Relaxed structures: amorphous Ge85Ta15 oxide

A learned potential made each cell by melting and quenching, and DFT then relaxed it at 0 K.

A cell of the glass, with its volume free (Ge28O66Ta4), relaxed in r2SCAN+rVV10:
98
Lattice="11.3656 0 0 0 11.3656 0 0 0 11.3656" pbc="T T T"
O 6.215 3.941 0.002
O 0.161 5.784 0.044
O 1.794 3.063 0.533
O 2.947 9.766 0.555
Ge 3.592 0.019 0.807
O 5.326 0.142 0.772
O 7.994 1.183 0.783
Ge 7.494 4.802 0.881
O 10.174 10.706 1.121
O 0.513 8.351 1.219
Ge 0.427 2.305 1.343
O 7.147 6.462 1.299
O 10.483 3.468 1.382
Ge 5.509 7.082 1.397
Ge 0.584 6.627 1.513
Ge 6.68 0.596 1.776
O 2.254 6.248 1.811
O 5.444 8.653 2.127
Ge 10.918 9.501 2.144
O 7.93 3.869 2.275
O 3.003 0.528 2.368
O 4.797 5.932 2.515
O 7.426 10.586 2.575
O 6.216 1.8 2.923
O 11.027 6.101 2.92
O 0.501 1.68 2.952
O 9.76 8.584 3.111
Ge 3.183 5.756 3.182
O 0.691 10.249 3.255
Ge 1.593 0.377 3.407
Ge 6.411 9.406 3.357
O 3.098 4.03 3.579
Ge 8.228 4.304 3.939
Ge 9.912 7.031 3.932
O 8.47 6.024 4.033
O 7.423 8.422 4.384
O 5.236 10.241 4.377
Ge 6.218 2.076 4.64
O 9.549 3.404 4.658
O 2.768 6.454 4.73
O 6.863 3.694 4.875
O 2.097 0.676 5.04
O 4.538 2.111 5.084
Ge 3.642 3.589 5.169
O 5.206 7.205 5.501
O 10.48 7.258 5.577
O 6.826 0.801 5.698
Ge 6.696 7.958 5.925
Ge 5.741 10.797 5.979
O 11.28 1.858 6.052
Ge 10.265 3.265 6.236
O 2.373 3.121 6.343
O 4.395 4.677 6.335
Ta 3.605 6.748 6.479
O 11.247 4.697 6.552
O 2.882 8.509 6.61
O 7.709 6.785 6.679
Ta 1.535 1.262 6.799
O 6.559 9.48 6.819
O 4.292 11.139 6.882
Ge 10.742 6.316 7.043
O 1.607 10.825 7.372
Ge 3.131 9.974 7.505
O 9.276 2.767 7.631
O 2.567 5.63 7.654
O 0.421 7.372 8.002
Ta 3.265 3.829 8.11
O 4.722 7.202 8.123
O 2.71 1.84 8.309
O 9.566 5.926 8.307
Ge 7.862 6.29 8.341
O 9.602 9.267 8.458
O 0.368 1.488 8.624
O 4.951 2.997 8.711
O 7.033 4.816 8.688
Ge 10.113 2.083 9.022
Ge 11.038 8.446 9.174
O 3.576 9.731 9.179
O 7.364 7.569 9.434
O 2.031 3.852 9.519
Ge 5.781 4.171 9.691
O 4.25 5.107 9.691
Ge 4.113 6.878 9.724
O 9.216 0.822 9.792
O 0.81 9.598 9.844
O 10.811 3.436 9.935
Ge 8.587 8.743 9.851
Ta 1.659 2.069 10.179
O 2.509 7.406 10.223
Ge 2.414 9.159 10.379
O 10.005 7.904 10.547
O 3.042 0.913 10.763
O 7.961 10.01 10.859
O 8.767 4.968 11.064
O 5.083 7.348 11.1
O 0.245 1.205 11.301
Ge 10.411 4.463 11.299
Ge 9.005 11.362 11.344

A cell of the glass, with its volume free (Ge27O69Ta6), relaxed in r2SCAN+rVV10:
102
Lattice="11.5027 0 0 0 11.5027 0 0 0 11.5027" pbc="T T T"
Ta 0.845 9.67 0.036
O 5.51 7.694 0.057
Ge 10.729 1.099 0.216
O 2.323 2.454 0.403
Ge 5.099 4.65 0.536
O 1.463 4.939 0.453
O 1.197 7.891 0.628
O 9.259 0.311 0.659
O 6.431 0.756 0.681
O 2.455 10.406 0.67
Ta 9.273 9.841 1.041
O 4.83 3.058 1.368
O 11.196 10.455 1.361
O 11.466 1.772 1.666
Ge 5.022 7.479 1.702
O 3.959 0.709 1.761
O 4.616 5.769 1.824
Ge 3.669 10.386 1.984
Ta 3.032 2.423 2.133
O 9.992 8.268 2.073
O 3.724 8.581 2.101
Ta 5.883 1.374 2.349
O 7.124 2.885 2.326
O 5.447 10.624 2.523
O 0.195 5.951 2.586
O 8.141 10.056 2.626
O 2.494 4.113 2.766
O 6.322 7.867 2.821
Ge 11.078 7.518 3.147
Ge 6.635 9.523 3.298
O 1.883 1.481 3.391
Ta 11.293 1.972 3.525
O 9.076 4.842 3.489
O 1.12 8.27 3.495
O 9.438 2.03 3.613
Ge 8.24 3.319 3.573
Ge 1.243 5.003 3.589
O 2.725 10.48 3.552
O 4.473 2.243 3.72
O 6.734 0.82 4.016
O 0.225 3.67 4.175
Ge 2.269 8.971 4.549
O 10.244 7.178 4.668
Ge 1.781 0.105 4.782
O 0.064 0.61 4.796
O 2.021 5.905 4.883
Ge 9.062 5.926 4.896
O 7.416 6.484 4.963
O 6.357 9.661 5.033
O 7.524 3.238 5.177
O 4.91 5.146 5.248
O 3.755 8.305 5.157
Ge 3.955 2.163 5.432
Ge 6.905 1.629 5.582
O 1.495 10.064 5.658
O 3.032 0.74 5.809
O 2.864 3.45 5.866
Ge 3.272 5.156 5.883
Ge 6.236 5.91 6.121
Ge 5.186 8.883 6.08
O 5.394 1.975 6.393
O 9.443 5.206 6.44
O 7.894 0.792 6.743
O 5.608 7.371 6.805
O 6.916 4.998 7.421
O 1.378 7.866 7.364
O 3.281 5.769 7.501
O 5.056 9.819 7.558
O 11.225 10.344 7.709
O 11.434 1.664 8.11
Ta 8.708 4.744 8.136
Ge 0.185 8.759 8.308
Ge 2.542 7.047 8.432
Ge 7.999 1.222 8.452
O 8.274 2.941 8.559
O 10.561 4.388 8.624
O 10.281 7.775 8.646
Ge 10.953 0.143 8.811
Ge 5.153 8.952 9.134
O 9.248 0.228 9.16
Ge 11.42 3.037 9.233
O 6.542 7.866 9.233
O 3.68 8.031 9.283
O 6.65 0.768 9.433
O 1.627 3.386 9.38
O 8.451 6.087 9.467
O 1.644 6.242 9.684
O 1.153 9.196 9.712
Ge 9.665 7.382 10.3
O 5.141 10.24 10.357
O 0.151 0.036 10.511
O 10.609 2.547 10.726
O 3.976 4.492 10.683
Ge 6.871 6.89 10.694
Ge 6.582 11.164 10.801
Ge 2.35 3.891 10.867
O 10.327 9.015 11.012
O 10.684 6.177 11.059
O 6.561 5.172 11.219
Ge 0.873 6.411 11.258
O 7.758 9.999 11.304
O 8.321 7.533 11.478

A cell of the glass, with its volume free (Ge28O66Ta4), relaxed in r2SCAN+rVV10:
98
Lattice="11.4709 0 0 0 11.4709 0 0 0 11.4709" pbc="T T T"
O 4.297 7.227 0.443
O 9.219 4.716 0.573
O 8.839 8.937 0.557
O 7.242 11.218 0.632
O 6.376 3.974 1.107
Ge 2.131 7.91 1.335
O 7.152 6.496 1.379
O 5.954 8.959 1.465
Ge 7.559 9.701 1.482
O 4.791 1.629 1.661
Ge 5.608 7.227 1.718
O 0.468 8.435 1.732
O 2.038 6.245 1.933
Ta 7.921 4.782 2.013
O 3.126 9.096 2.193
O 8.464 2.935 2.461
O 2.975 3.583 2.568
O 4.728 6.021 2.723
O 2.674 0.571 2.891
Ge 3.159 5.31 2.888
Ge 3.714 2.043 2.98
O 9.417 5.663 2.997
O 7.815 9.909 3.227
O 10.697 10.433 3.228
Ge 0.113 8.927 3.352
O 6.921 4.908 3.692
O 6.155 7.697 3.733
Ta 3.058 10.377 3.717
Ge 9.174 2.44 3.913
O 10.943 2.75 4.03
O 4.944 10.2 4.004
Ge 6.462 9.379 4.227
O 8.875 0.765 4.319
O 1.541 9.4 4.275
O 10.874 7.721 4.361
Ge 9.748 6.434 4.489
O 4.426 2.062 4.599
O 2.795 5.495 4.601
Ge 6.666 6.269 4.703
Ge 10.145 11.12 4.738
O 8.526 3.325 5.289
O 8.228 6.776 5.365
Ge 0.208 2.195 5.51
O 2.938 11.267 5.468
O 11.451 0.48 5.627
O 10.568 5.423 5.702
O 9.723 9.755 5.733
O 1.775 2.882 5.793
O 5.459 6.048 5.937
O 6.878 9.209 5.912
Ge 4.018 1.035 6.013
Ge 3.713 6.014 5.977
Ge 9.548 4.205 6.374
O 3.059 7.583 6.469
O 5.369 0.117 6.647
Ge 8.331 9.708 6.776
O 10.805 2.967 6.911
O 8.125 11.412 7.111
Ge 2.52 3.351 7.341
O 3.37 4.863 7.277
O 3.609 1.993 7.466
O 6.694 2.433 7.513
Ge 6.653 0.687 7.663
O 8.48 4.582 7.683
Ge 2.542 7.745 8.134
O 8.693 8.791 8.193
Ge 7.916 3.14 8.527
O 1.286 6.535 8.463
O 1.748 9.245 8.586
O 0.893 1.099 8.697
O 9.204 1.905 8.73
O 1.364 3.701 8.72
Ta 10.961 2.468 9.018
O 4.031 7.473 9.035
O 6.677 0.488 9.389
O 10.379 4.222 9.42
Ge 1.425 5.299 9.685
O 10.703 9.04 10.04
O 7.607 3.572 10.148
O 5.677 5.443 10.139
O 9.067 6.694 10.114
Ta 8.872 8.541 10.109
O 6.998 9.25 10.139
Ge 0.965 9.228 10.176
Ge 4.236 6.385 10.381
Ge 1.246 0.893 10.453
O 4.965 2.623 10.454
O 2.965 5.165 10.467
Ge 6.336 10.798 10.64
Ge 10.046 5.358 10.724
O 11.303 1.933 10.82
Ge 6.067 3.904 10.897
O 0.289 5.687 10.97
O 1.922 8.029 11.041
O 1.201 10.736 11.024
O 4.634 11.187 10.965
O 2.567 1.681 11.24
Ge 4.277 1.372 11.47

A cell of the glass, with its volume free (Ge27O69Ta6), relaxed in r2SCAN+rVV10:
102
Lattice="11.3435 0 0 0 11.3435 0 0 0 11.3435" pbc="T T T"
Ge 6.364 0.202 0.023
O 3.261 2.403 0.112
O 6.781 7.133 0.063
Ge 8.603 4.12 0.214
O 0.863 4.644 0.203
Ge 5.008 2.44 0.349
O 0.808 1.068 0.47
O 9.457 5.681 0.453
Ge 1.442 6.25 0.622
O 8.944 8.733 0.629
O 5.18 4.09 0.893
O 4.33 8.404 0.895
O 0.212 7.44 1.033
Ge 9.848 7.251 1.088
Ge 6.04 8.278 1.135
O 6.692 9.94 1.182
Ge 2.103 1.88 1.319
O 8.112 2.956 1.406
O 5.864 1.232 1.493
O 2.55 5.946 1.88
O 7.35 5.336 2.142
O 3.149 0.781 2.211
O 8.203 0.235 2.36
Ge 5.755 4.607 2.445
O 1.35 2.998 2.463
Ta 8.38 9.754 2.496
O 6.902 8.018 2.696
O 9.375 7.368 2.8
O 10.232 10.006 2.81
Ta 7.404 1.93 2.973
O 4.954 6.021 3.028
Ge 7.874 6.566 3.244
O 5.974 3.219 3.431
Ge 3.265 6.409 3.438
O 3.032 8.181 3.462
Ge 2.923 0.427 3.898
O 1.248 11.232 3.92
O 8.733 2.571 4.09
Ta 0.892 3.691 4.179
O 10.851 4.985 4.164
O 2.413 5.001 4.28
O 8.024 9.582 4.34
O 6.601 0.877 4.381
Ta 11.003 10.49 4.507
O 4.017 10.605 4.514
O 2.992 2.015 4.711
O 11.242 2.286 4.82
O 8.125 5.86 4.804
O 11.294 8.657 4.94
Ge 3.784 8.85 4.935
O 5.499 8.531 5.158
O 9.728 0.281 5.268
O 3.801 6.718 5.306
Ge 9.663 5.274 5.513
Ge 9.545 2.103 5.665
Ge 6.915 9.348 5.696
Ge 6.687 0.991 6.129
O 1.255 3.975 6.246
O 1.152 6.649 6.19
Ge 3.73 2.327 6.328
Ta 2.741 5.569 6.322
O 2.692 9.024 6.305
O 9.67 3.792 6.394
Ge 1.029 8.449 6.352
O 3.919 4.034 6.487
O 0.454 10.46 6.478
O 8.087 1.82 6.702
O 7.779 8.216 6.709
O 6.686 10.693 6.744
O 5.19 1.572 6.802
O 9.814 6.499 6.757
O 10.905 1.656 7.348
O 2.448 1.734 7.383
Ge 1.005 2.712 7.497
Ge 11.174 11.286 7.865
O 0.366 8.364 8.015
O 3.063 6.196 8.051
Ge 10.6 7.034 8.205
Ge 7.605 7.976 8.403
O 9.655 10.703 8.516
O 6.708 6.516 8.643
O 1.066 0.1 9.093
O 1.001 3.379 9.09
O 9.289 7.891 9.126
O 11.103 5.834 9.313
O 4.119 8.468 9.438
O 7.276 9.307 9.475
Ge 3.501 6.83 9.578
Ge 11.27 4.295 10.11
Ta 9.037 9.931 10.139
O 4.604 5.653 10.248
Ge 6.324 5.891 10.244
O 5.995 1.768 10.423
O 9.845 3.382 10.527
O 7.273 4.472 10.469
O 2.112 7.052 10.576
O 4.919 10.806 10.678
Ge 0.938 10.996 10.781
O 8.082 0.001 10.885
Ge 3.857 9.466 10.871
O 10.784 10.131 10.916
O 2.259 9.987 11.281

A cell of the glass, with its volume free (Ge28O66Ta4), relaxed in r2SCAN+rVV10:
98
Lattice="11.5461 0 0 0 11.5461 0 0 0 11.5461" pbc="T T T"
O 0.693 9.76 0.038
O 3.178 11.346 0.139
Ge 2.411 9.792 0.179
O 11.133 2.848 0.256
O 6.462 4.387 0.279
Ge 10.272 4.353 0.39
O 7.376 9.615 0.359
Ge 2.167 1.192 0.505
O 4.218 6.429 0.616
O 9.892 11.276 0.585
O 11.185 5.888 0.806
O 0.572 0.723 0.984
O 5.56 1.658 1.018
O 7.223 6.892 0.994
Ge 5.817 5.823 1.06
Ge 11.098 10.241 1.338
O 10.362 8.621 1.516
Ge 7.031 8.502 1.645
O 9.126 3.897 1.665
O 2.93 1.904 1.915
O 2.623 9.316 1.885
Ge 10.991 7.109 2.123
O 5.338 8.568 2.109
Ge 4.525 1.366 2.407
O 5.684 5.447 2.769
O 9.653 6.451 3.025
O 11.524 10.669 3.029
O 4.488 11.233 3.009
O 0.873 7.286 3.058
O 7.797 9.124 3.05
Ta 3.977 9.405 3.105
Ge 9.807 3.292 3.182
O 11.441 3.983 3.314
O 3.371 6.984 3.384
O 9.876 1.552 3.453
O 5.133 2.437 3.645
O 2.66 3.871 3.889
Ge 11.234 0.543 4.012
Ge 4.782 6.197 4.052
O 1.088 1.568 4.267
Ge 1.101 3.311 4.412
Ge 1.947 7.527 4.441
O 8.89 4.1 4.458
Ge 9.348 5.79 4.612
Ge 8.214 8.572 4.64
O 2.922 9.095 4.617
Ge 4.128 3.383 4.722
O 9.808 9.196 4.716
O 5.42 7.692 4.775
O 8.018 6.854 5.057
O 4.816 4.908 5.248
O 2.015 6.159 5.601
O 0.76 8.33 5.557
O 11.077 11.41 5.657
O 10.6 6.08 5.772
O 7.215 9.264 5.925
O 3.788 2.256 5.98
O 0.732 3.807 6.082
Ta 11.062 9.481 6.128
Ge 0.587 5.546 6.426
Ge 6.036 8.053 6.392
O 9.886 8.554 7.289
O 1.673 1.326 7.542
O 6.282 6.635 7.476
Ge 3.292 1.986 7.61
O 4.839 8.706 7.55
O 10.066 1.449 7.729
O 0.478 10.186 7.717
Ta 0.119 0.447 8.085
O 0.433 6.02 8.113
O 4.367 0.734 8.188
O 7.323 0.673 8.211
O 3.269 3.516 8.454
Ge 5.143 7.327 8.66
Ge 8.907 0.814 8.911
O 9.816 10.774 8.947
Ge 9.627 8.992 8.957
Ge 5.82 0.725 9.139
O 7.899 8.929 9.131
O 3.785 6.399 9.268
O 10.593 7.844 9.85
O 0.139 0.731 9.901
O 5.951 2.281 9.932
Ta 0.097 6.178 9.979
Ge 2.655 3.615 10.102
O 5.757 10.792 10.05
O 1.279 4.618 10.236
O 5.793 7.855 10.212
O 10.1 5.027 10.312
Ge 6.706 9.359 10.319
O 9.115 1.583 10.452
O 2.295 1.963 10.5
O 3.457 8.839 10.739
Ge 3.293 7.083 10.839
O 1.548 7.073 10.9
O 3.942 3.903 11.262
Ge 10.676 1.165 11.362
Ge 5.455 3.008 11.431

A cell of the glass, with its volume free (Ge27O69Ta6), relaxed in r2SCAN+rVV10:
102
Lattice="11.3779 0 0 0 11.3779 0 0 0 11.3779" pbc="T T T"
O 8.38 9.764 0.107
Ta 0.791 2.881 0.315
O 2.577 4.549 0.324
Ge 10.104 5.075 0.719
O 5.921 2.755 0.85
Ta 2.923 11.145 0.788
O 4.603 6.259 1.057
O 1.574 7.045 1.155
O 3.758 9.448 1.242
O 10.382 3.491 1.549
O 6.555 11.299 1.505
Ge 2.922 5.962 1.558
O 1.408 10.94 1.743
O 10.246 6.429 1.802
O 4.002 0.762 1.935
O 1.444 2.583 2.076
Ge 5.181 2.016 2.261
Ge 0.289 7.312 2.344
O 8.804 1.464 2.472
O 11.229 8.991 2.501
Ge 7.474 0.427 2.918
Ge 3.93 8.814 2.862
Ge 9.516 2.96 3.016
O 4.205 3.242 3.012
O 2.238 5.028 2.978
O 8.493 4.399 3.104
O 3.453 7.119 3.118
Ge 2.493 3.292 3.278
O 5.581 9.012 3.365
O 6.26 1.532 3.56
Ta 0.805 10.255 3.588
O 11.162 0.486 3.746
O 2.603 9.591 3.709
O 7.94 7.182 3.772
O 7.879 10.385 3.802
O 0.793 6.861 3.956
O 10.491 2.957 4.425
Ge 8.057 5.516 4.372
Ta 7.152 8.727 4.49
O 6.412 5.075 4.666
O 1.8 2.832 4.789
Ta 2.435 6.293 4.795
Ge 0.39 1.723 4.906
O 3.742 4.921 5.04
O 1.722 0.269 5.114
O 0.225 9.269 5.137
O 4.245 10.377 5.748
O 9.11 5.655 5.762
O 5.934 8.135 5.826
Ge 5.25 4.683 5.874
O 3.204 7.662 5.859
O 8.382 9.022 5.959
O 1.409 5.598 6.227
Ge 2.803 11.156 6.391
O 8.534 0.452 6.511
Ge 4.441 8.775 6.456
O 11.238 1.669 6.589
O 5.475 3.19 6.784
Ge 0.458 9.196 6.852
O 8.721 3.192 7.067
Ge 8.869 10.208 7.111
Ge 9.601 1.687 7.205
Ge 9.184 4.851 7.319
O 2.038 9.813 7.29
O 5.226 5.611 7.413
O 10.593 10.253 7.477
O 3.297 0.96 7.562
O 0.14 7.683 7.661
Ge 0.717 6.037 7.757
O 10.752 4.967 8.075
O 4.755 9.153 8.116
Ge 5.214 4.079 8.368
O 8.04 5.637 8.4
O 3.541 3.393 8.705
O 8.228 9.783 8.702
O 9.688 1.253 8.898
O 1.134 0.664 8.98
O 1.907 5.927 9.024
Ta 2.808 1.558 9.308
O 6.443 3.453 9.476
Ge 10.985 0.48 9.763
O 1.539 3.145 9.806
Ge 4.284 9.416 9.759
Ge 2.675 4.615 9.877
O 4.458 5.194 9.878
Ge 8.189 6.315 10.001
Ge 9.267 9.294 10.048
O 4.57 1.364 10.135
O 9.454 7.546 10.067
O 10.774 10.171 10.224
O 3.06 10.611 10.206
O 3.828 7.826 10.303
O 7.309 0.92 10.425
O 6.648 7.012 10.449
Ge 6.072 2.15 10.576
O 5.738 9.843 10.595
Ge 4.992 6.619 10.768
O 0.058 4.622 11.079
O 10.998 1.511 11.216
O 8.595 5.125 11.229
O 2.261 1.442 11.285
Ge 6.999 10.79 11.272
